Relaxed structures from a DFT study of a Ge dangling bond (backed by three Ge) near the interface of Al2O3 on Ge(001)

They can include metastable forms and reference structures, such as a clean host or a free molecule. Learned potentials proposed many of the starting structures, and made any amorphous part.

A reaction's end (Al52Ge96H4O90, charge +1, net moment 1 μB), relaxed in r2SCAN:
242
Lattice="11.3521 0 0 0 11.3521 0 0.9681 0.4424 29.8057" pbc="T T T"
O 8.537 8.713 0.084
Ge 5.021 10.564 0.429
Ge 2.067 1.948 0.506
Ge 4.399 4.209 0.485
Ge 7.481 1.407 0.694
Ge 10.591 4.868 0.733
Ge 1.075 6.527 0.815
Ge 7.457 7.424 0.844
Ge 9.889 9.692 0.874
Ge 3.351 0.31 1.893
Ge 5.975 2.916 1.928
Ge 0.294 3.016 1.906
Ge 3.077 5.722 1.958
Ge 5.828 8.786 1.98
Ge 8.845 5.835 2.109
Ge 0.24 8.455 2.083
Ge 8.773 0.043 2.192
Ge 1.754 10.109 3.224
Ge 4.465 7.239 3.336
Ge 10.285 1.538 3.385
Ge 7.338 4.395 3.38
Ge 4.628 1.579 3.509
Ge 1.752 4.287 3.462
Ge 7.329 9.984 3.545
Ge 10.18 7.215 3.63
Ge 0.358 0.12 4.782
Ge 8.8 2.955 4.782
Ge 5.926 5.837 4.788
Ge 3.077 8.665 4.764
Ge 5.972 0.108 4.914
Ge 3.149 2.929 4.911
Ge 0.307 5.726 4.873
Ge 8.76 8.63 4.982
Ge 1.691 7.225 6.238
Ge 1.724 1.503 6.3
Ge 7.413 1.545 6.267
Ge 10.212 4.339 6.266
Ge 4.549 4.409 6.262
Ge 7.331 7.185 6.318
Ge 4.505 10.03 6.254
Ge 10.244 10.09 6.256
Ge 8.827 0.139 7.692
Ge 0.273 2.932 7.694
Ge 5.968 2.962 7.661
Ge 3.117 5.816 7.67
Ge 8.789 5.757 7.681
Ge 0.263 8.623 7.665
Ge 5.915 8.633 7.7
Ge 3.126 11.431 7.707
Ge 4.565 1.518 9.1
Ge 10.214 1.543 9.138
Ge 7.38 4.348 9.098
Ge 1.71 4.374 9.104
Ge 4.509 7.213 9.117
Ge 10.198 7.194 9.103
Ge 1.671 10.032 9.09
Ge 7.372 10.063 9.094
Ge 3.117 2.906 10.514
Ge 8.773 2.946 10.542
Ge 5.951 5.769 10.472
Ge 11.633 5.785 10.537
Ge 3.066 8.626 10.506
Ge 8.75 8.605 10.507
Ge 11.635 11.458 10.512
Ge 6 11.496 10.561
Ge 4.574 4.326 11.888
Ge 10.208 4.34 11.946
Ge 7.326 7.164 11.928
Ge 4.5 10.047 11.876
Ge 10.165 10.072 11.881
Ge 1.697 1.491 11.977
Ge 1.666 7.249 11.975
Ge 7.397 1.581 12.052
Ge 3.134 5.73 13.241
Ge 8.771 5.75 13.339
Ge 5.824 8.568 13.273
Ge 11.555 8.731 13.348
Ge 11.569 2.858 13.393
Ge 3.135 11.403 13.393
Ge 8.861 11.469 13.408
Ge 5.971 3.036 13.474
Ge 1.691 4.355 14.637
Ge 7.273 10.015 14.563
Ge 10.117 7.284 14.698
Ge 4.538 1.501 14.831
Ge 4.483 7.08 14.751
Ge 1.661 10.069 14.86
Ge 10.349 1.391 15.021
Ge 7.575 4.306 14.954
H 6.451 10.785 15.627
Ge 11.646 5.864 15.873
Ge 8.528 8.618 16.022
Ge 2.973 2.859 16.079
Ge 6.297 6.071 16.091
Ge 2.735 8.241 16.057
Ge 8.481 2.323 16.241
Ge 0.718 0.327 16.566
Ge 6.182 1.322 16.753
O 1.411 7.034 16.841
O 7.268 7.483 16.776
H 10.966 5.135 17.04
O 1.738 1.882 17.107
O 3.498 9.099 17.339
O 9.096 9.599 17.33
O 6.102 3.103 17.402
O 3.464 3.593 17.648
O 5.777 5.89 17.801
O 8.811 2.53 18.049
O 11.795 10.915 18.084
Al 5.131 4.292 18.418
O 6.238 9.457 18.428
O 6.237 0.972 18.601
Al 1.837 3.159 18.609
Al 1.046 6.769 18.626
Al 6.57 7.592 18.6
Al 4.497 9.166 18.702
Al 7.164 2.52 18.91
O 1.678 5.104 18.889
O 11.428 3.094 19.011
Al 8.723 9.43 19.023
O 1.485 8.3 19.253
O 10.784 6.24 19.352
O 8.174 7.733 19.375
Al 11.9 9.751 19.415
Al 9.912 2.252 19.591
O 4.973 7.712 19.581
O 6.514 3.917 19.703
Al 6.179 10.931 19.744
O 10.284 9.101 19.827
O 4.322 10.528 19.796
O 4.315 4.794 19.872
O 7.943 10.646 19.976
Al 11.227 4.606 20.063
O 8.105 1.966 20.307
O 2.49 3.003 20.26
Al 2.679 4.921 20.418
Al 9.848 7.419 20.374
O 10.271 0.764 20.556
O 9.786 3.782 20.721
O 1.385 10.722 20.731
Al 5.603 4.416 21.146
Al 3.126 10.541 21.099
O 2.964 6.56 21.175
Al 4.52 7.49 21.299
Al 8.277 0.365 21.391
O 1.051 4.968 21.355
O 6.299 0.332 21.519
Al 8.421 3.149 21.624
Al 11.586 0.456 21.656
O 5.655 6.113 21.672
O 8.801 6.925 21.794
O 11.181 7.382 21.774
Al 2.717 2.368 21.906
O 3.487 0.687 22.004
Al 1.406 6.615 22.003
O 3.569 9.029 21.966
O 4.589 3.266 22.058
O 6.308 8.45 22.097
O 7.26 4.241 22.33
Al 7.1 6.895 22.269
O 0.97 1.886 22.354
O 8.723 1.68 22.581
O 8.408 10.362 22.733
Al 5.093 0.675 22.812
Al 10.024 7.085 23.089
Al 6.823 9.667 23.24
O 11.259 10.879 23.152
O 2.605 3.232 23.523
O 1.739 6.708 23.658
Al 3.927 9.145 23.718
O 5.247 10.44 23.658
Al 4.332 3.422 23.819
O 7.439 6.42 23.951
Al 9.755 10.257 23.975
Al 0.911 2.682 24.073
Al 7.118 4.574 24.117
O 4.939 1.783 24.213
O 9.958 8.457 24.187
Al 8.867 1.829 24.299
O 10.385 5.777 24.254
O 10.289 2.889 24.418
O 4.5 7.662 24.351
O 5.308 4.784 24.499
Al 1.068 10.904 24.547
O 7.395 2.779 24.589
O 2.645 10.04 24.61
Al 12.131 5.908 24.763
O 7.128 9.034 24.922
O 9.049 11.566 25.01
O 1.315 1.219 25.068
O 0.867 4.219 25.196
Al 9.941 4.382 25.411
Al 4.887 6.364 25.413
Al 7.675 7.377 25.428
O 11.252 10.042 25.579
O 8.16 4.724 25.703
Al 5.21 1.423 25.975
Al 10.727 8.252 25.959
O 12.006 6.963 26.172
O 6.607 11.685 26.176
O 3.743 0.568 26.407
Al 7.307 3.239 26.356
Al 6.456 9.936 26.358
Al 3.254 10.133 26.362
O 6.333 6.834 26.479
O 9.072 7.605 26.45
O 2.766 3.087 26.653
O 3.753 5.874 26.681
Al 2.15 1.425 26.772
O 5.646 2.945 26.764
Al 8.412 11.665 26.753
O 8.511 2.135 26.936
Al 0.925 3.815 26.977
O 2.763 8.493 26.957
O 4.883 9.585 26.963
O 10.459 4.029 27.063
O 1.723 10.954 27.232
Al 2.141 6.823 27.277
O 7.951 9.945 27.37
Al 11.29 10.567 27.44
O 11.954 2.147 27.513
Al 3.475 4.341 27.599
O 10.005 11.734 27.58
O 10.732 8.907 27.666
Al 10.154 2.258 27.787
O 1.787 5.074 27.874
Al 9.012 8.641 27.991
Al 6.398 6.789 28.29
Al 3.878 8.593 28.441
O 6.241 5.149 28.869
O 8.001 7.429 28.914
H 5.547 10.518 28.882
O 2.648 1.338 28.968
O 2.543 7.318 28.976
Al 2.152 11.022 29.006
O 5.248 7.762 29.063
H 10.971 5.049 29.165
O 11.785 10.786 29.313
O 3.963 3.758 29.356
O 9.619 2.58 29.45
O 3.309 9.899 29.469
O 7.324 0.733 29.667

A reaction's end (Al52Ge96H4O90, charge +1, net moment 1 μB), relaxed in r2SCAN:
242
Lattice="11.3521 0 0 0 11.3521 0 0.9681 0.4424 29.8057" pbc="T T T"
O 8.532 8.712 0.08
Ge 5.011 10.567 0.427
Ge 2.057 1.947 0.505
Ge 4.39 4.21 0.486
Ge 7.472 1.41 0.69
Ge 10.581 4.87 0.732
Ge 1.067 6.528 0.814
Ge 7.449 7.426 0.842
Ge 9.881 9.694 0.874
Ge 3.341 0.312 1.893
Ge 5.967 2.919 1.928
Ge 0.284 3.018 1.905
Ge 3.067 5.723 1.959
Ge 5.819 8.79 1.978
Ge 8.836 5.838 2.11
Ge 0.232 8.456 2.083
Ge 8.763 0.046 2.189
Ge 1.742 10.114 3.226
Ge 4.453 7.245 3.335
Ge 10.271 1.543 3.385
Ge 7.326 4.4 3.381
Ge 4.617 1.584 3.509
Ge 1.74 4.289 3.464
Ge 7.317 9.991 3.546
Ge 10.17 7.218 3.631
Ge 0.344 0.126 4.783
Ge 8.787 2.959 4.786
Ge 5.914 5.845 4.79
Ge 3.066 8.67 4.766
Ge 5.958 0.115 4.919
Ge 3.139 2.933 4.912
Ge 0.296 5.729 4.877
Ge 8.749 8.636 4.98
Ge 1.678 7.232 6.241
Ge 1.709 1.51 6.3
Ge 7.396 1.554 6.274
Ge 10.197 4.344 6.269
Ge 4.536 4.416 6.263
Ge 7.317 7.196 6.318
Ge 4.488 10.037 6.26
Ge 10.229 10.097 6.258
Ge 8.808 0.142 7.695
Ge 0.259 2.936 7.697
Ge 5.954 2.978 7.671
Ge 3.105 5.822 7.672
Ge 8.775 5.768 7.681
Ge 0.249 8.631 7.669
Ge 5.903 8.643 7.703
Ge 3.104 11.438 7.714
Ge 4.547 1.527 9.099
Ge 10.199 1.542 9.137
Ge 1.694 4.382 9.105
Ge 7.37 4.369 9.107
Ge 4.5 7.218 9.119
Ge 10.181 7.205 9.106
Ge 1.649 10.037 9.104
Ge 7.354 10.071 9.106
Ge 3.099 2.915 10.515
Ge 8.762 2.952 10.534
Ge 5.951 5.8 10.493
Ge 11.615 5.795 10.539
Ge 3.059 8.63 10.505
Ge 8.738 8.612 10.518
Ge 11.597 11.453 10.531
Ge 5.976 0.158 10.565
Ge 4.56 4.347 11.878
Ge 10.195 4.343 11.943
Ge 4.485 10.048 11.882
Ge 10.103 10.092 11.923
Ge 1.663 1.504 11.967
Ge 7.389 1.595 12.043
Ge 7.299 7.22 11.969
Ge 1.651 7.259 11.975
Ge 3.132 5.746 13.237
Ge 8.731 5.736 13.326
Ge 5.878 8.703 13.349
Ge 11.554 2.864 13.398
Ge 11.553 8.762 13.352
Ge 3.114 11.418 13.371
Ge 5.949 3.036 13.452
Ge 8.73 11.432 13.456
Ge 1.769 4.284 14.627
Ge 10.226 7.16 14.647
Ge 4.494 7.122 14.71
Ge 4.625 1.408 14.805
Ge 7.551 4.29 14.947
H 8.097 9.183 14.888
Ge 1.67 10.074 14.865
Ge 6.887 10.423 14.868
Ge 10.327 1.369 14.985
Ge 11.745 5.782 15.881
Ge 2.756 8.242 16.05
Ge 3.044 2.772 16.079
Ge 6.263 6.055 16.066
Ge 8.718 8.383 16.146
Ge 8.507 2.343 16.239
Ge 0.7 0.322 16.553
Ge 6.255 1.255 16.735
O 7.257 7.477 16.741
O 1.438 7.018 16.838
H 11.006 5.1 17.041
O 1.753 1.85 17.097
O 3.507 9.1 17.34
O 9.08 9.579 17.324
O 6.12 3.077 17.405
O 3.482 3.561 17.641
O 5.782 5.881 17.791
O 8.83 2.536 18.048
O 11.767 10.901 18.069
Al 5.148 4.266 18.409
O 6.255 9.431 18.444
O 6.281 0.938 18.588
Al 1.854 3.138 18.595
Al 1.066 6.759 18.623
Al 6.56 7.564 18.6
Al 4.507 9.158 18.701
Al 7.175 2.508 18.897
O 1.695 5.09 18.878
O 11.444 3.077 19.002
Al 8.709 9.409 19.031
O 1.485 8.297 19.244
O 10.8 6.225 19.338
O 8.182 7.698 19.345
Al 11.896 9.746 19.405
Al 9.923 2.241 19.584
O 4.965 7.695 19.576
O 6.531 3.905 19.703
O 10.281 9.082 19.815
O 4.333 10.521 19.795
Al 6.189 10.919 19.75
O 4.328 4.779 19.86
O 7.951 10.627 19.987
Al 11.242 4.589 20.05
O 8.116 1.953 20.298
O 2.502 2.988 20.251
Al 2.693 4.903 20.407
Al 9.864 7.398 20.367
O 10.278 0.751 20.552
O 9.797 3.772 20.71
O 1.389 10.714 20.72
Al 5.612 4.407 21.14
Al 3.13 10.532 21.093
O 2.969 6.544 21.167
O 1.062 4.949 21.345
Al 4.52 7.479 21.296
Al 8.288 0.36 21.39
O 6.306 0.326 21.518
Al 8.427 3.143 21.611
Al 11.593 0.447 21.652
O 5.66 6.105 21.665
O 8.805 6.922 21.783
O 11.188 7.361 21.767
Al 2.721 2.359 21.901
O 3.491 0.677 21.999
Al 1.413 6.593 21.998
O 3.571 9.019 21.961
O 4.595 3.261 22.054
O 6.315 8.445 22.088
O 0.975 1.878 22.349
O 7.269 4.236 22.323
Al 7.105 6.889 22.262
O 8.73 1.678 22.575
O 8.414 10.356 22.732
Al 5.096 0.668 22.809
Al 10.026 7.076 23.083
O 11.265 10.871 23.148
Al 6.827 9.66 23.235
O 2.609 3.225 23.517
O 1.746 6.692 23.652
Al 3.929 9.138 23.714
O 5.25 10.432 23.651
Al 4.337 3.416 23.814
O 7.446 6.415 23.943
Al 9.761 10.25 23.973
Al 0.915 2.676 24.069
Al 7.123 4.569 24.11
O 4.94 1.776 24.209
O 10.388 5.769 24.248
O 9.964 8.449 24.18
Al 8.87 1.825 24.293
O 4.503 7.653 24.343
O 10.293 2.883 24.413
O 5.312 4.779 24.493
Al 1.071 10.898 24.545
O 7.397 2.774 24.58
O 2.648 10.034 24.607
Al 12.134 5.901 24.76
O 7.13 9.027 24.917
O 9.052 11.562 25.005
O 1.317 1.213 25.066
O 0.871 4.212 25.192
Al 9.943 4.376 25.406
Al 4.887 6.357 25.409
Al 7.676 7.37 25.424
O 11.251 10.038 25.574
O 8.162 4.719 25.695
Al 5.21 1.417 25.972
Al 10.727 8.246 25.955
O 12.008 6.96 26.165
O 6.608 11.678 26.169
Al 7.308 3.234 26.348
O 3.743 0.564 26.405
O 9.073 7.6 26.445
Al 6.457 9.93 26.352
Al 3.255 10.129 26.36
O 6.334 6.827 26.474
O 2.765 3.083 26.655
O 3.752 5.869 26.678
Al 8.413 11.66 26.746
Al 2.15 1.421 26.773
O 5.648 2.939 26.758
O 8.513 2.13 26.925
Al 0.924 3.81 26.974
O 2.762 8.489 26.955
O 4.884 9.579 26.956
O 10.459 4.025 27.058
O 1.721 10.949 27.229
Al 2.14 6.819 27.274
O 7.951 9.939 27.364
Al 11.288 10.562 27.438
O 11.952 2.141 27.51
Al 3.471 4.339 27.599
O 10.003 11.728 27.577
O 10.732 8.902 27.662
Al 10.152 2.254 27.783
O 1.784 5.071 27.871
Al 9.012 8.636 27.988
Al 6.396 6.785 28.286
Al 3.875 8.588 28.44
O 6.231 5.147 28.868
O 7.999 7.426 28.911
H 5.54 10.522 28.879
O 2.644 1.334 28.965
O 2.541 7.313 28.975
Al 2.148 11.018 29.005
O 5.248 7.761 29.059
H 10.964 5.052 29.163
O 11.782 10.782 29.311
O 9.611 2.579 29.444
O 3.957 3.756 29.355
O 3.306 9.895 29.466
O 7.312 0.737 29.665

A reaction's end (Al52Ge96H4O90, charge +1, net moment 1 μB), relaxed in HSE06:
242
Lattice="11.3521 0 0 0 11.3521 0 0.9681 0.4424 29.8057" pbc="T T T"
O 8.531 8.739 0.086
Ge 5.004 10.559 0.434
Ge 2.056 1.955 0.528
Ge 4.386 4.232 0.485
Ge 7.461 1.423 0.67
Ge 10.597 4.88 0.74
Ge 1.075 6.548 0.812
Ge 7.466 7.447 0.819
Ge 9.876 9.707 0.864
Ge 3.347 0.315 1.899
Ge 5.971 2.937 1.915
Ge 0.306 3.042 1.929
Ge 3.075 5.745 1.958
Ge 5.837 8.796 1.98
Ge 8.846 5.858 2.101
Ge 0.238 8.479 2.073
Ge 8.775 0.075 2.173
Ge 1.755 10.125 3.221
Ge 4.47 7.258 3.333
Ge 10.286 1.559 3.383
Ge 7.338 4.411 3.367
Ge 4.634 1.6 3.5
Ge 1.76 4.317 3.47
Ge 7.336 10.012 3.533
Ge 10.185 7.237 3.62
Ge 0.362 0.14 4.776
Ge 8.804 2.979 4.778
Ge 5.934 5.857 4.78
Ge 3.085 8.689 4.762
Ge 5.983 0.137 4.907
Ge 3.162 2.952 4.905
Ge 0.313 5.756 4.871
Ge 8.769 8.659 4.969
Ge 1.701 7.25 6.237
Ge 4.517 10.061 6.242
Ge 10.253 10.113 6.25
Ge 1.734 1.527 6.286
Ge 7.423 1.568 6.269
Ge 4.561 4.431 6.256
Ge 10.219 4.365 6.255
Ge 7.342 7.209 6.301
Ge 8.846 0.163 7.693
Ge 0.289 2.963 7.675
Ge 5.977 2.99 7.661
Ge 3.131 5.839 7.664
Ge 8.801 5.785 7.67
Ge 0.274 8.652 7.663
Ge 5.934 8.665 7.678
Ge 3.136 11.46 7.697
Ge 4.572 1.545 9.095
Ge 10.243 1.577 9.124
Ge 1.72 4.398 9.095
Ge 7.398 4.379 9.089
Ge 10.213 7.216 9.096
Ge 4.526 7.256 9.09
Ge 1.686 10.061 9.083
Ge 7.391 10.077 9.087
Ge 5.977 5.834 10.445
Ge 6.013 0.16 10.541
Ge 3.126 2.939 10.515
Ge 8.798 2.973 10.525
Ge 11.652 5.816 10.534
Ge 3.08 8.649 10.492
Ge 8.782 8.633 10.517
Ge 11.665 11.504 10.51
Ge 4.583 4.409 11.833
Ge 10.232 4.364 11.934
Ge 7.361 7.191 11.937
Ge 4.524 10.055 11.86
Ge 10.213 10.1 11.877
Ge 1.726 1.514 11.999
Ge 7.43 1.58 12.011
Ge 1.688 7.278 11.971
Ge 3.155 5.772 13.249
Ge 6 3.1 13.334
Ge 8.83 5.795 13.344
Ge 5.864 8.627 13.289
Ge 11.577 2.887 13.397
Ge 11.614 8.783 13.358
Ge 3.18 11.41 13.401
Ge 8.851 11.449 13.413
Ge 1.706 4.383 14.633
Ge 7.179 10.142 14.647
Ge 4.609 1.605 14.696
Ge 10.12 7.395 14.69
Ge 4.501 7.143 14.751
Ge 7.571 4.297 14.862
Ge 1.72 10.092 14.915
Ge 10.339 1.394 14.99
Ge 11.693 5.965 15.85
Ge 6.29 6.006 16.016
Ge 2.991 2.853 16.068
Ge 8.432 8.648 16.068
Ge 8.501 2.378 16.222
Ge 2.825 8.3 16.172
Ge 6.276 1.362 16.415
Ge 0.69 0.345 16.566
O 7.424 7.247 16.704
O 1.502 7.058 16.834
H 11.005 5.252 17.028
O 1.735 1.878 17.056
H 6.24 11.448 17.254
O 6.103 2.944 17.391
O 9.086 9.507 17.399
O 3.602 9.121 17.462
O 3.467 3.565 17.63
O 5.775 5.778 17.72
O 8.74 2.42 18.038
O 11.699 10.981 18.083
O 6.478 9.159 18.214
Al 5.147 4.184 18.412
Al 1.827 3.155 18.594
Al 0.989 6.759 18.611
Al 6.595 7.336 18.559
Al 4.786 9.17 18.699
O 1.665 5.094 18.847
Al 7.068 2.417 18.985
O 11.41 3.07 18.977
Al 8.359 9.359 19.013
O 1.278 8.328 19.189
O 5.835 1.249 19.26
O 10.747 6.209 19.338
O 8.136 7.569 19.399
Al 11.703 9.771 19.4
Al 9.895 2.236 19.571
O 5.054 7.66 19.565
O 6.569 3.955 19.657
O 4.332 4.755 19.846
O 10.069 9.151 19.838
O 4.463 10.384 19.933
Al 11.217 4.593 20.046
O 7.73 10.65 20.063
O 2.479 2.999 20.236
Al 6.041 11.256 20.246
O 8.156 1.912 20.325
Al 9.789 7.428 20.343
Al 2.689 4.92 20.373
O 10.285 0.694 20.561
O 9.8 3.741 20.71
O 1.369 10.687 20.697
Al 5.633 4.409 21.124
O 2.957 6.572 21.1
Al 3.106 10.463 21.101
O 1.061 4.967 21.31
Al 4.535 7.488 21.272
Al 8.57 11.647 21.36
Al 8.443 3.109 21.63
Al 11.636 0.428 21.666
O 5.668 6.112 21.671
O 11.168 7.372 21.721
O 8.782 6.965 21.821
Al 2.736 2.371 21.881
Al 1.399 6.62 21.945
O 3.463 0.638 22.017
O 3.521 8.978 22.009
O 6.274 11.495 22.009
O 4.58 3.283 22.056
O 6.246 8.496 22.103
O 0.983 1.88 22.329
O 7.263 4.199 22.303
Al 7.078 6.966 22.278
O 8.819 1.651 22.573
O 8.513 10.317 22.675
Al 4.913 0.575 23.074
Al 10.043 7.088 23.061
Al 6.769 9.847 23.115
O 11.285 10.871 23.159
O 2.591 3.236 23.495
O 1.706 6.711 23.604
Al 4.313 3.437 23.807
Al 3.856 9.045 23.77
O 7.394 6.421 23.943
O 5.116 10.352 23.872
Al 9.772 10.229 23.971
Al 0.91 2.681 24.053
Al 7.112 4.571 24.079
O 10.387 5.769 24.229
O 10.01 8.439 24.18
O 4.833 1.807 24.315
Al 8.874 1.818 24.294
O 10.302 2.881 24.411
O 4.438 7.57 24.379
O 7.377 2.753 24.534
O 5.31 4.755 24.516
O 2.594 10.004 24.644
Al 1.053 10.898 24.571
Al 12.127 5.912 24.734
O 7.138 9.092 24.832
O 9.034 11.543 24.982
O 1.324 1.221 25.053
O 0.88 4.224 25.179
Al 9.936 4.38 25.381
Al 4.898 6.319 25.439
Al 7.639 7.441 25.372
O 8.158 4.692 25.65
O 11.217 10.051 25.584
Al 10.716 8.24 25.941
Al 5.178 1.447 26.059
O 12.017 6.969 26.147
O 6.584 11.709 26.166
Al 7.31 3.217 26.294
Al 6.418 9.954 26.262
O 9.042 7.617 26.405
Al 3.245 10.136 26.37
O 3.719 0.57 26.469
O 6.337 6.861 26.47
O 2.756 3.086 26.682
O 3.763 5.862 26.721
Al 8.399 11.649 26.712
Al 2.117 1.429 26.759
O 8.533 2.123 26.846
O 5.681 2.949 26.81
Al 0.906 3.824 26.956
O 10.448 4.039 27.037
O 2.758 8.498 26.971
O 4.878 9.591 26.953
O 1.688 10.961 27.223
Al 2.14 6.828 27.273
O 7.911 9.942 27.314
Al 11.257 10.557 27.434
O 11.927 2.152 27.481
Al 3.436 4.349 27.629
O 9.974 11.724 27.577
Al 10.133 2.258 27.747
O 10.699 8.894 27.651
O 1.759 5.083 27.869
Al 8.972 8.647 27.931
Al 6.387 6.815 28.279
Al 3.879 8.606 28.435
O 6.232 5.189 28.893
O 7.996 7.454 28.904
H 5.535 10.506 28.888
O 2.583 1.352 29.015
O 2.549 7.313 28.977
Al 2.128 11.029 28.99
O 5.247 7.786 29.069
H 10.977 5.033 29.177
O 11.767 10.771 29.298
O 9.565 2.59 29.397
O 3.946 3.766 29.381
O 3.292 9.914 29.453
O 7.289 0.743 29.696
